Relaxed point defects in CuGeP14 (P-1)

Each is one defect in a periodic cell, named by the atoms that it adds and removes. Nearby atoms may have rearranged, and its site needn't be the most stable one. Unless it was free, the lattice is the bulk crystal's, which may come from another functional.

Cu in place of one P atom (Cu5Ge4P55, charge +1, atomic moments summing to 0.5 μB), loosely relaxed in r2SCAN:
64
Lattice="2.5283 -6.1053 -10.1305 -9.7894 -7.2122 0.6952 -9.8388 7.1791 0.1796" pbc="T T T"
Ge -2.512 -5.391 -8.886
Ge -12.509 -5.81 -8.417
P -2.874 -3.061 -8.439
P 0.339 -3.785 -8.302
P -12.694 -3.441 -8.122
P -5.959 -5.989 -8.045
P -9.151 -5.921 -7.956
P -9.271 -3.672 -7.85
P -5.992 -3.748 -7.906
P -6.105 -11.056 -7.795
P -0.498 -5.809 -7.678
P -16.061 -6.121 -7.634
P -3.932 -6.588 -7.37
P -1.215 -2.807 -7.018
P -14.095 -6.796 -6.944
P -10.898 -6.623 -6.892
P -4.217 -3.233 -6.717
P -11.105 -3.249 -6.623
P -7.584 0.609 -6.632
P -7.519 -6.492 -6.489
P -14.129 -3.403 -6.448
P -7.583 -3.32 -6.411
P -7.669 -10.56 -6.288
P -1.324 -4.762 -5.88
P -3.578 -5.157 -5.733
Cu -7.494 -1.289 -5.455
P -11.311 -5.084 -5.367
Cu -7.564 -8.476 -5.317
P -13.643 -5.302 -5.344
P -7.594 2.261 -5.307
Cu -11.538 -1.547 -5.127
P -7.526 -4.943 -5
P -9.465 -1.216 -4.28
P -3.464 -0.939 -4.081
Cu -9.534 2.36 -4.062
P -9.482 -8.374 -4.012
P -5.766 -1.12 -3.949
Cu -9.516 -4.889 -3.82
P -13.23 -1.049 -3.659
P -15.619 -1.152 -3.625
P -9.484 4.411 -3.083
P -9.492 0.41 -2.862
P -9.444 -2.828 -2.811
P -3.039 -2.761 -2.848
P -6.036 -2.88 -2.603
P -6.126 0.573 -2.6
P -2.976 0.654 -2.573
P -9.425 -6.805 -2.549
P -12.82 -2.89 -2.479
P -6.076 -6.686 -2.346
P -15.901 -2.95 -2.314
P -12.79 0.559 -2.157
P -1.203 -2.305 -1.744
P -1.137 -0.051 -1.676
P -7.78 4.835 -1.692
P -7.844 -0.027 -1.451
P -7.784 -2.302 -1.408
P -11.022 -2.372 -1.323
P -10.944 -0.116 -1.287
P -4.427 -2.556 -1.146
Ge -4.552 -0.15 -1.037
P -17.603 -0.116 -0.968
P -14.283 -2.733 -0.843
Ge -14.36 -0.347 -0.63

Cu in place of one P atom (Cu5Ge4P55, charge -1, atomic moments summing to 0.6 μB), loosely relaxed in r2SCAN:
64
Lattice="2.5283 -6.1053 -10.1305 -9.7894 -7.2122 0.6952 -9.8388 7.1791 0.1796" pbc="T T T"
Ge -2.378 -5.685 -8.56
Ge -12.509 -5.798 -8.415
P -2.786 -3.341 -8.378
P 0.424 -4.064 -8.248
P -12.649 -3.434 -8.064
P -5.957 -6.096 -8.002
P -9.153 -6.035 -7.987
P -6.003 -3.829 -7.96
P -9.269 -3.786 -7.908
P -9.493 0.91 -7.878
P -15.997 -6.097 -7.643
P -15.893 -3.855 -7.545
P -4.034 -6.647 -7.093
P -14.066 -6.809 -6.949
P -10.915 -6.711 -6.934
P -1.156 -3.168 -6.911
P -4.269 -3.255 -6.755
P -7.603 0.614 -6.695
P -10.997 -3.29 -6.627
P -7.554 -6.555 -6.492
P -7.589 -3.367 -6.474
P -14.066 -3.43 -6.375
P -7.651 -10.622 -6.228
Cu -10.59 0.518 -5.888
P -3.809 -5.07 -5.554
Cu -7.469 -1.311 -5.502
P -11.273 -5.147 -5.422
P -1.644 -4.709 -5.401
Cu -7.611 -8.516 -5.282
P -13.586 -5.351 -5.323
P -7.507 2.226 -5.25
P -7.561 -4.979 -5.037
P -9.507 -1.058 -4.444
P -9.541 -8.395 -4.004
P -3.517 -0.928 -4.005
Cu -9.46 2.357 -3.989
Cu -9.558 -4.907 -3.873
P -5.805 -1.104 -3.929
P -13.394 -0.952 -3.691
P -15.712 -1.133 -3.559
P -9.568 -2.783 -3.05
P -9.515 4.417 -3.044
P -3.113 -2.801 -2.858
P -9.478 0.396 -2.854
P -6.098 -2.924 -2.688
P -9.518 -6.804 -2.559
P -12.961 -2.824 -2.567
P -6.171 0.51 -2.477
P -3.079 0.599 -2.428
P -6.155 -6.654 -2.315
P -15.985 -2.912 -2.219
P -12.869 0.594 -2.154
P -1.274 -2.341 -1.739
P -7.92 -2.419 -1.566
P -1.188 -0.086 -1.646
P -7.858 4.912 -1.616
P -11.101 -2.389 -1.496
P -7.916 -0.161 -1.413
P -11.006 -0.144 -1.36
P -4.531 -2.676 -1.165
Ge -4.63 -0.291 -0.867
P -17.696 -0.045 -0.946
P -14.308 -2.688 -0.826
Ge -14.409 -0.311 -0.619

Cu in place of one P atom (Cu5Ge4P55, charge -3, atomic moments summing to 0.6 μB), relaxed in r2SCAN:
64
Lattice="2.5283 -6.1053 -10.1305 -9.7894 -7.2122 0.6952 -9.8388 7.1791 0.1796" pbc="T T T"
Ge -2.953 -6.383 -8.611
P -2.901 -3.914 -8.631
Ge -12.508 -5.378 -8.448
P 0.471 -3.973 -8.438
P -9.309 0.954 -8.103
P -9.188 -5.913 -7.912
P -6.017 -3.922 -7.936
P -6.062 -6.174 -7.819
P -9.183 -3.652 -7.794
Cu -12.674 -3.122 -7.765
P -6.074 -10.874 -7.649
P -15.965 -5.936 -7.621
P -1.267 -3.362 -7.297
P -14.019 -6.595 -6.977
P -4.178 -3.34 -6.963
P -11.002 -6.49 -6.932
P -11.019 0.404 -6.897
P -4.324 -6.747 -6.682
P -7.587 0.673 -6.687
P -10.835 -3.061 -6.529
P -7.679 -6.489 -6.384
P -7.485 -3.331 -6.405
P -7.749 -10.559 -6.269
P -14.246 -3.149 -6.176
P -1.458 -5.006 -5.789
P -3.755 -4.984 -5.481
Cu -7.44 -1.253 -5.456
P -11.242 -4.912 -5.393
Cu -7.641 -8.489 -5.277
P -13.619 -5.113 -5.308
P -7.62 2.293 -5.281
P -7.514 -4.918 -4.937
P -9.471 -1.274 -4.306
P -3.495 -1.116 -4.165
P -9.575 -8.47 -4.053
Cu -9.587 2.304 -4.057
P -5.787 -1.095 -3.87
Cu -9.523 -4.881 -3.799
P -13.327 -1.063 -3.683
P -15.638 -1.178 -3.576
P -9.531 4.362 -3.079
P -9.459 0.35 -2.881
P -9.422 -2.828 -2.796
P -3.037 -2.847 -2.782
P -2.97 0.571 -2.837
P -9.443 -6.856 -2.648
P -12.858 -2.891 -2.484
P -6.037 -2.846 -2.517
P -6.058 0.577 -2.45
P -15.911 -2.974 -2.272
P -15.918 0.44 -2.1
P -12.865 0.509 -2.14
P -1.176 -0.013 -1.813
P -1.213 -2.271 -1.731
P -7.823 4.815 -1.701
P -7.827 -0.028 -1.37
P -11.044 -2.363 -1.349
P -7.787 -2.283 -1.324
P -10.967 -0.116 -1.334
P -4.402 -2.443 -1.11
P -17.669 -0.139 -1.006
Ge -4.319 0.017 -0.92
P -14.285 -2.739 -0.815
Ge -14.366 -0.347 -0.509

Ge in place of one Cu atom (Cu3Ge5P56, charge +1), loosely relaxed in r2SCAN:
64
Lattice="2.5283 -6.1053 -10.1305 -9.7894 -7.2122 0.6952 -9.8388 7.1791 0.1796" pbc="T T T"
Ge -2.746 -5.752 -8.77
P 0.494 -6.009 -8.405
P -2.865 -3.387 -8.443
Ge -12.51 -5.818 -8.281
P -6.218 -6.018 -8.089
P -6.111 -3.749 -7.978
P -6.111 -10.965 -7.813
P -16.122 -6.034 -7.812
P -12.626 -3.456 -7.844
P -9.366 -10.958 -7.648
P -9.301 -6.028 -7.616
P -9.422 -3.807 -7.484
P -4.328 -6.752 -7.33
P -1.203 -6.678 -7.262
P -14.254 -6.853 -7.069
P -1.233 -3.239 -6.989
P -4.301 -3.351 -6.777
P -7.692 0.69 -6.819
P -11.079 -6.798 -6.658
P -7.518 -6.511 -6.381
P -7.551 -3.297 -6.355
P -7.651 -10.514 -6.281
P -14.214 -3.49 -6.328
P -11.17 -3.396 -6.189
P -1.501 -5.092 -5.778
P -3.867 -5.273 -5.695
Cu -7.513 -1.193 -5.487
P -13.978 -5.483 -5.373
P -7.618 2.268 -5.354
Cu -7.465 -8.472 -5.237
P -11.678 -5.325 -5.113
P -7.045 -4.918 -4.951
P -9.468 -1.164 -4.259
P -9.455 -8.382 -4.068
P -3.469 -0.811 -4.065
Cu -9.561 2.316 -4.08
Ge -9.293 -4.85 -4.011
P -5.786 -0.972 -3.946
P -13.249 -0.911 -3.607
P -15.563 -1.113 -3.505
P -9.474 4.408 -3.125
P -3.018 -2.7 -2.948
P -9.339 -2.7 -2.752
P -9.455 0.397 -2.788
P -6.044 -2.792 -2.654
P -9.339 -6.87 -2.556
P -12.82 -2.823 -2.525
P -6.096 0.635 -2.483
P -2.982 0.714 -2.5
P -15.847 -2.949 -2.278
P -15.861 0.482 -2.013
P -12.784 0.574 -1.993
P -1.2 -2.265 -1.8
P -1.109 -0.006 -1.698
P -7.775 4.787 -1.699
P -11.02 -2.412 -1.32
P -7.691 -2.25 -1.309
P -7.805 0.009 -1.335
P -4.394 -2.611 -1.231
P -10.915 -0.156 -1.202
Ge -4.521 -0.233 -0.963
P -17.581 -0.167 -0.903
P -14.216 -2.77 -0.813
Ge -14.309 -0.389 -0.473

Ge in place of one Cu atom (Cu3Ge5P56, charge +3), loosely relaxed in r2SCAN:
64
Lattice="2.5283 -6.1053 -10.1305 -9.7894 -7.2122 0.6952 -9.8388 7.1791 0.1796" pbc="T T T"
Ge -2.705 -5.77 -8.725
P -2.806 -3.397 -8.439
P 0.606 -6.005 -8.337
Ge -12.539 -5.794 -8.29
P -6.115 -6.018 -7.979
P -12.645 -3.404 -8.004
P -9.21 -6.013 -7.906
P -6.004 -3.756 -7.871
P -9.264 -3.746 -7.876
P -9.251 -10.96 -7.603
P -15.924 -6.018 -7.555
P -15.826 -3.765 -7.469
P -4.234 -6.75 -7.218
P -1.125 -6.657 -7.233
P -1.159 -3.228 -7.002
P -14.059 -6.757 -6.765
P -10.93 -6.691 -6.799
P -4.185 -3.331 -6.716
P -7.623 0.708 -6.694
P -10.971 -3.162 -6.61
P -7.623 -6.549 -6.464
P -7.621 -3.26 -6.452
P -14.029 -3.314 -6.288
P -7.584 -10.516 -6.168
P -1.448 -5.063 -5.752
P -3.754 -5.24 -5.635
Cu -7.575 -1.22 -5.467
P -11.327 -5.027 -5.44
Cu -7.56 -8.451 -5.207
P -13.604 -5.226 -5.171
P -7.549 2.276 -5.23
P -7.468 -4.925 -5.013
P -9.594 -1.19 -4.33
P -9.585 -8.448 -4.079
P -3.552 -0.883 -4.018
Cu -9.545 2.29 -4.043
P -5.862 -1.061 -3.911
Ge -9.536 -4.911 -3.793
P -13.364 -0.895 -3.589
P -15.676 -1.076 -3.48
P -9.559 4.379 -3.079
P -3.109 -2.782 -2.92
P -9.526 -2.696 -2.801
P -9.536 0.336 -2.801
P -6.128 -2.909 -2.679
P -9.519 -6.978 -2.538
P -12.949 -2.815 -2.508
P -6.196 0.521 -2.425
P -3.102 0.63 -2.422
P -15.969 -2.917 -2.243
P -15.983 0.527 -2.008
P -12.879 0.589 -1.981
P -1.303 -2.337 -1.754
P -7.88 4.836 -1.658
P -1.227 -0.083 -1.616
P -7.818 -2.413 -1.365
P -11.152 -2.426 -1.307
P -7.924 -0.149 -1.334
P -4.506 -2.728 -1.215
P -11.01 -0.17 -1.219
Ge -4.627 -0.353 -0.912
P -17.705 -0.118 -0.885
P -14.333 -2.76 -0.79
Ge -14.424 -0.382 -0.489

Ge in place of one Cu atom (Cu3Ge5P56, charge -1), loosely relaxed in r2SCAN:
64
Lattice="2.5283 -6.1053 -10.1305 -9.7894 -7.2122 0.6952 -9.8388 7.1791 0.1796" pbc="T T T"
Ge -2.734 -5.79 -8.778
P -2.833 -3.418 -8.477
P 0.51 -5.978 -8.35
Ge -12.531 -5.773 -8.265
P -6.063 -3.764 -8.155
P -6.213 -6.031 -8.148
P -16.113 -5.953 -7.775
P -12.602 -3.441 -7.828
P -6.078 -10.89 -7.744
P -9.292 -6.011 -7.685
P -9.402 -3.782 -7.655
P -9.339 -10.928 -7.61
P -4.336 -6.731 -7.328
P -1.198 -6.644 -7.225
P -14.266 -6.791 -7.001
P -1.238 -3.224 -6.986
P -4.316 -3.343 -6.864
P -7.666 0.751 -6.787
P -11.051 -6.709 -6.646
P -7.529 -3.251 -6.542
P -7.524 -6.461 -6.418
P -14.155 -3.477 -6.275
P -7.647 -10.459 -6.215
P -11.011 -3.389 -6.183
P -1.525 -5.058 -5.759
P -3.915 -5.223 -5.71
Cu -7.481 -1.18 -5.565
P -13.928 -5.463 -5.311
P -7.612 2.307 -5.306
Cu -7.548 -8.389 -5.181
P -11.548 -5.222 -5.079
P -7.039 -4.783 -5.096
P -9.455 -1.088 -4.349
Cu -9.574 2.345 -4.098
Ge -9.206 -4.856 -4.039
P -5.75 -1.008 -3.989
P -3.422 -0.85 -4.026
P -9.48 -8.253 -3.869
P -13.325 -0.917 -3.628
P -15.632 -1.082 -3.465
P -9.496 4.397 -3.111
P -3.074 -2.824 -2.968
P -9.367 -2.693 -2.938
P -9.448 0.429 -2.83
P -6.085 -2.821 -2.723
P -12.864 -2.833 -2.566
P -6.066 0.591 -2.505
P -2.882 0.555 -2.369
P -15.86 -2.964 -2.263
P -9.414 -6.818 -2.213
P -12.803 0.56 -2.028
P -15.96 0.455 -1.935
P -7.784 4.7 -1.652
P -11.109 4.66 -1.589
P -1.108 -0.325 -1.459
P -11.016 -2.427 -1.441
P -7.757 -2.266 -1.415
P -7.806 -0.018 -1.389
P -4.467 -2.705 -1.263
P -10.916 -0.183 -1.275
Ge -4.543 -0.325 -0.963
P -14.214 -2.74 -0.824
P -17.622 -0.297 -0.737
Ge -14.317 -0.354 -0.463

Ge in place of one Cu atom (Cu3Ge5P56, charge +2, atomic moments summing to 0.5 μB), loosely relaxed in r2SCAN:
64
Lattice="2.5283 -6.1053 -10.1305 -9.7894 -7.2122 0.6952 -9.8388 7.1791 0.1796" pbc="T T T"
Ge -2.736 -5.752 -8.752
P 0.523 -6.003 -8.363
P -2.845 -3.383 -8.442
Ge -12.532 -5.818 -8.269
P -6.184 -6.017 -8.05
P -6.073 -3.746 -7.94
P -12.648 -3.439 -7.931
P -6.084 -10.95 -7.751
P -16.054 -6.027 -7.696
P -9.277 -6.018 -7.734
P -9.361 -3.773 -7.669
P -9.334 -10.954 -7.62
P -4.298 -6.748 -7.291
P -1.189 -6.665 -7.241
P -1.216 -3.229 -6.984
P -14.193 -6.802 -6.91
P -4.261 -3.338 -6.757
P -7.678 0.701 -6.759
P -11.022 -6.738 -6.687
P -7.573 -6.536 -6.42
P -11.09 -3.27 -6.391
P -7.592 -3.275 -6.404
P -14.156 -3.4 -6.325
P -7.637 -10.515 -6.228
P -1.497 -5.076 -5.755
P -3.835 -5.256 -5.679
Cu -7.539 -1.202 -5.48
P -13.863 -5.346 -5.27
P -7.6 2.272 -5.294
Cu -7.517 -8.466 -5.215
P -11.51 -5.149 -5.239
P -7.225 -4.923 -4.986
P -9.518 -1.184 -4.281
P -9.518 -8.411 -4.055
Cu -9.566 2.305 -4.055
P -3.512 -0.843 -4.037
Ge -9.383 -4.892 -3.855
P -5.827 -1.01 -3.927
P -13.312 -0.91 -3.59
P -15.624 -1.103 -3.485
P -9.522 4.389 -3.093
P -3.068 -2.739 -2.929
P -9.425 -2.698 -2.754
P -9.504 0.368 -2.791
P -6.095 -2.839 -2.651
P -9.419 -6.93 -2.517
P -12.884 -2.829 -2.517
P -6.146 0.595 -2.463
P -3.035 0.677 -2.459
P -15.908 -2.947 -2.259
P -15.923 0.49 -1.994
P -12.838 0.573 -1.976
P -1.256 -2.305 -1.77
P -7.827 4.79 -1.672
P -1.17 -0.048 -1.639
P -11.09 -2.424 -1.305
P -7.752 -2.306 -1.313
P -7.863 -0.045 -1.335
P -4.452 -2.661 -1.217
P -10.967 -0.168 -1.202
Ge -4.579 -0.281 -0.943
P -17.634 -0.165 -0.87
P -14.274 -2.784 -0.8
Ge -14.366 -0.404 -0.466

Ge in place of one P atom (Cu4Ge5P55, charge +1), relaxed in r2SCAN:
64
Lattice="2.5283 -6.1053 -10.1305 -9.7894 -7.2122 0.6952 -9.8388 7.1791 0.1796" pbc="T T T"
Ge -2.627 -5.761 -8.674
P -2.796 -3.386 -8.46
Ge -12.358 -5.675 -8.446
P -6.084 -6.05 -8.005
P -12.549 -3.325 -8.025
P -9.148 -6.009 -7.932
P -6.046 -3.793 -7.938
P -15.825 -5.897 -7.844
P -9.238 -3.747 -7.838
P -5.948 -10.858 -7.702
P -9.322 -10.806 -7.598
P -9.146 1.415 -7.464
P -4.202 -6.697 -7.171
P -13.963 -6.693 -7.124
P -1.233 -3.083 -6.957
P -10.901 -6.648 -6.883
P -4.246 -3.277 -6.808
Ge -7.139 0.3 -6.777
P -10.999 0.597 -6.81
P -7.58 -6.531 -6.45
P -10.939 -3.226 -6.545
P -7.58 -3.391 -6.396
P -7.574 -10.417 -6.253
P -13.969 -3.355 -6.332
P -3.836 -5.119 -5.626
P -1.562 -4.91 -5.637
P -8.071 2.125 -5.595
P -13.573 -5.335 -5.375
P -11.263 -5.1 -5.355
Cu -7.514 -1.447 -5.285
Cu -7.561 -8.438 -5.2
P -7.538 -4.993 -4.962
P -9.528 -1.245 -4.246
P -9.536 -8.411 -3.978
P -3.5 -0.903 -3.968
Cu -9.629 2.318 -3.92
Cu -9.533 -4.923 -3.782
P -5.795 -1.121 -3.821
P -13.294 -0.955 -3.67
P -15.617 -1.093 -3.547
P -9.491 4.391 -3.034
P -3.046 -2.801 -2.872
P -9.479 -2.856 -2.805
P -9.463 0.327 -2.784
P -6.083 -2.958 -2.595
P -9.479 -6.835 -2.519
P -12.872 -2.835 -2.525
P -6.133 0.49 -2.372
P -3.025 0.6 -2.367
P -6.096 -6.648 -2.283
P -15.922 -2.918 -2.293
P -12.804 0.582 -2.109
P -7.791 4.847 -1.652
P -1.139 -0.127 -1.597
P -11.068 4.805 -1.53
P -7.819 -2.42 -1.351
P -11.077 -2.399 -1.335
P -7.877 -0.159 -1.296
P -4.433 -2.762 -1.158
P -10.969 -0.147 -1.249
P -17.638 -0.108 -0.958
Ge -4.558 -0.386 -0.867
P -14.286 -2.72 -0.844
Ge -14.352 -0.324 -0.609

Ge in place of one P atom (Cu4Ge5P55, charge +3), loosely relaxed in r2SCAN:
64
Lattice="2.5283 -6.1053 -10.1305 -9.7894 -7.2122 0.6952 -9.8388 7.1791 0.1796" pbc="T T T"
Ge -2.627 -5.405 -8.809
Ge -12.472 -5.781 -8.405
P -2.773 -3.128 -8.204
P 0.413 -4.192 -8.147
P -12.656 -3.406 -8.147
P -9.109 -5.969 -7.986
P -5.925 -5.959 -8.014
P -9.196 -3.716 -7.954
P -5.91 -3.716 -7.869
P -9.395 0.778 -7.816
P -15.922 -6.099 -7.642
P -15.873 -3.85 -7.586
P -3.978 -6.563 -7.179
P -13.991 -6.761 -6.905
P -10.87 -6.585 -6.879
P -1.146 -3.474 -6.754
P -10.981 -3.203 -6.737
P -7.455 0.587 -6.655
P -4.219 -3.198 -6.555
P -7.51 -6.505 -6.497
P -14.053 -3.343 -6.435
P -7.562 -3.325 -6.446
P -7.614 -10.596 -6.267
Ge -10.859 -0.217 -6.085
P -1.612 -5.164 -5.466
P -3.835 -5.14 -5.494
Cu -7.378 -1.293 -5.471
P -11.264 -5.009 -5.405
Cu -7.573 -8.475 -5.336
P -13.563 -5.23 -5.326
P -7.599 2.236 -5.28
P -7.505 -4.939 -5.021
P -9.337 -1.081 -4.311
P -9.552 -8.461 -4.098
P -3.529 -0.886 -3.998
Cu -9.495 2.34 -3.974
Cu -9.538 -4.908 -3.876
P -5.798 -1.075 -3.86
P -15.698 -1.107 -3.573
P -13.402 -0.945 -3.646
P -9.576 4.398 -3.068
P -9.573 -2.851 -2.952
P -3.134 -2.753 -2.829
P -9.534 0.433 -2.771
P -9.55 -6.814 -2.652
P -12.976 -2.851 -2.579
P -6.107 -2.901 -2.61
P -6.223 0.591 -2.494
P -3.075 0.685 -2.485
P -6.168 -6.667 -2.293
P -16.008 -2.932 -2.311
P -12.928 0.572 -2.06
P -1.295 -2.297 -1.739
P -1.194 -0.041 -1.697
P -7.891 4.848 -1.697
P -11.141 -2.412 -1.458
P -7.932 -2.38 -1.507
P -7.944 -0.092 -1.38
P -11.053 -0.17 -1.296
P -4.521 -2.603 -1.112
P -17.763 -0.084 -1.032
P -14.365 -2.768 -0.863
Ge -4.613 -0.198 -0.947
Ge -14.469 -0.396 -0.581

Ge in place of one P atom (Cu4Ge5P55, charge -1), loosely relaxed in r2SCAN:
64
Lattice="2.5283 -6.1053 -10.1305 -9.7894 -7.2122 0.6952 -9.8388 7.1791 0.1796" pbc="T T T"
Ge -2.692 -5.819 -8.738
P -2.802 -3.442 -8.466
Ge -12.519 -5.625 -8.375
P 0.604 -6.042 -8.337
Ge -12.678 -3.112 -8.152
P -6.127 -6.032 -8.02
P -9.204 -5.977 -7.921
P -6.003 -3.785 -7.918
P -9.244 -3.713 -7.815
P -9.264 -10.996 -7.607
P -15.932 -5.989 -7.582
P -15.841 -3.745 -7.418
P -4.252 -6.764 -7.241
P -1.171 -3.244 -7.026
P -10.961 0.5 -7.039
P -14.023 -6.727 -6.897
P -10.968 -6.611 -6.874
P -4.192 -3.36 -6.767
P -7.608 0.686 -6.702
P -7.616 -6.505 -6.45
P -10.922 -3.175 -6.546
P -7.56 -3.334 -6.411
P -7.622 -10.536 -6.16
P -14.077 -3.309 -6.218
P -1.453 -5.07 -5.757
P -3.767 -5.255 -5.66
Cu -7.557 -1.255 -5.475
P -11.252 -5.036 -5.367
P -13.563 -5.255 -5.255
Cu -7.579 -8.452 -5.228
P -7.608 2.248 -5.234
P -7.516 -4.951 -4.976
P -9.547 -1.214 -4.289
P -9.555 -8.414 -4.025
P -3.516 -0.839 -4.048
Cu -9.576 2.285 -4.023
P -5.83 -1.049 -3.935
Cu -9.521 -4.903 -3.803
P -13.343 -0.935 -3.625
P -15.653 -1.109 -3.523
P -9.53 4.369 -3.097
P -3.071 -2.756 -2.977
P -9.494 -2.833 -2.856
P -9.505 0.341 -2.81
P -6.107 -2.9 -2.701
P -9.477 -6.839 -2.572
P -12.898 -2.838 -2.535
P -6.157 0.527 -2.441
P -3.033 0.631 -2.426
P -15.939 -2.946 -2.277
P -15.951 0.476 -2.031
P -12.872 0.554 -2.012
P -1.271 -2.352 -1.786
P -1.15 -0.109 -1.673
P -7.847 4.806 -1.681
P -11.085 -2.407 -1.368
P -7.821 -2.391 -1.421
P -4.458 -2.728 -1.266
P -7.89 -0.134 -1.348
P -10.987 -0.163 -1.249
Ge -4.578 -0.359 -0.94
P -17.695 -0.147 -0.942
P -14.297 -2.779 -0.835
Ge -14.402 -0.407 -0.488

Ge in place of one P atom (Cu4Ge5P55, charge -3), loosely relaxed in r2SCAN:
64
Lattice="2.5283 -6.1053 -10.1305 -9.7894 -7.2122 0.6952 -9.8388 7.1791 0.1796" pbc="T T T"
Ge -2.678 -5.815 -8.739
P -2.82 -3.436 -8.475
P 0.633 -6.031 -8.31
Ge -12.815 -6.282 -8.249
P -12.744 -3.798 -8.123
P -6.218 -6.049 -8.046
P -6.084 -3.806 -7.982
P -9.324 -6.168 -7.854
P -9.357 -3.912 -7.937
P -9.291 -11.019 -7.564
P -15.874 -3.92 -7.473
P -15.866 -6.175 -7.35
P -4.321 -6.749 -7.322
P -1.219 -3.272 -6.977
Ge -11.005 0.208 -6.974
P -4.269 -3.367 -6.811
P -11.052 -6.785 -6.723
P -11.102 -3.362 -6.737
P -7.672 0.71 -6.617
P -7.689 -3.355 -6.514
P -7.65 -6.526 -6.416
P -14.048 -3.354 -6.426
P -14.107 -6.753 -6.283
P -7.599 -10.53 -6.173
P -3.837 -5.253 -5.709
P -1.527 -5.079 -5.713
Cu -7.568 -1.293 -5.525
P -11.291 -5.08 -5.333
Cu -7.524 -8.46 -5.189
P -7.608 2.315 -5.19
P -13.575 -5.047 -4.991
P -7.561 -4.899 -5.014
P -9.521 -1.257 -4.32
P -9.519 -8.426 -3.989
P -5.8 -1.128 -3.98
P -3.461 -0.948 -4.026
Cu -9.581 2.365 -4.001
Cu -9.551 -4.87 -3.809
P -13.329 -1.092 -3.795
P -15.621 -1.089 -3.469
P -9.448 4.422 -3.001
P -9.447 0.362 -2.911
P -9.488 -2.806 -2.821
P -3.027 -2.786 -2.849
P -6.074 -2.912 -2.661
P -9.434 -6.8 -2.588
P -6.126 0.522 -2.56
P -12.777 0.608 -2.488
P -3.011 0.62 -2.485
P -12.873 -2.788 -2.363
P -6.029 -6.564 -2.258
P -15.816 -2.797 -2.045
P -1.209 -2.288 -1.707
P -1.116 -0.041 -1.682
P -7.792 -2.345 -1.413
P -7.853 -0.089 -1.433
P -11.009 0.012 -1.429
P -11.036 -2.242 -1.325
P -4.47 -2.654 -1.185
Ge -4.602 -0.27 -0.965
P -17.574 -2.237 -0.868
P -17.606 0.018 -0.947
P -14.175 -2.345 -0.66
Ge -14.1 0.136 -0.537

P in place of one Cu atom (Cu3Ge4P57, charge +2), loosely relaxed in r2SCAN:
64
Lattice="2.5283 -6.1053 -10.1305 -9.7894 -7.2122 0.6952 -9.8388 7.1791 0.1796" pbc="T T T"
Ge -2.76 -5.738 -8.74
P 0.485 -6.004 -8.397
P -2.872 -3.369 -8.413
Ge -12.51 -5.813 -8.32
P -6.214 -6 -7.971
P -6.106 -3.74 -7.86
P -12.624 -3.446 -7.871
P -6.112 -10.961 -7.823
P -16.115 -6.03 -7.816
P -9.371 -10.953 -7.648
P -9.303 -6.019 -7.619
P -9.426 -3.789 -7.483
P -4.313 -6.746 -7.262
P -1.207 -6.673 -7.244
P -14.243 -6.847 -7.087
P -1.223 -3.233 -6.975
P -7.687 0.697 -6.822
P -11.094 -6.799 -6.694
P -4.268 -3.331 -6.711
P -14.209 -3.477 -6.35
P -7.649 -10.522 -6.286
P -7.578 -6.515 -6.331
P -7.602 -3.27 -6.306
P -11.191 -3.404 -6.207
P -3.825 -5.261 -5.654
P -1.493 -5.086 -5.75
Cu -7.486 -1.162 -5.484
P -13.959 -5.471 -5.39
Cu -7.462 -8.492 -5.255
P -7.61 2.269 -5.349
P -11.705 -5.345 -5.14
P -7.161 -4.905 -4.853
P -9.467 -1.2 -4.322
P -9.474 -8.36 -4.142
P -3.482 -0.773 -4.06
Cu -9.549 2.31 -4.057
P -9.205 -4.838 -3.892
P -5.782 -0.967 -3.931
P -13.245 -0.966 -3.638
P -15.557 -1.129 -3.539
P -9.475 4.488 -3.124
P -2.987 -2.647 -2.933
P -9.31 -2.764 -2.828
P -9.462 0.303 -2.784
P -5.991 -2.815 -2.673
P -9.328 -6.815 -2.649
P -12.873 -2.897 -2.576
P -3.037 0.768 -2.501
P -6.13 0.608 -2.445
P -15.882 -2.934 -2.278
P -15.808 0.502 -2.079
P -12.742 0.489 -2.002
P -1.185 -2.126 -1.797
P -11.037 -2.582 -1.392
P -7.67 -2.361 -1.341
P -7.823 -0.1 -1.323
P -4.369 -2.606 -1.219
P -10.911 -0.324 -1.208
P -10.903 -7.076 -1.039
P -17.571 -2.312 -1.013
P -17.559 -0.051 -0.962
Ge -4.53 -0.229 -0.934
P -14.235 -2.797 -0.829
Ge -14.308 -0.415 -0.501
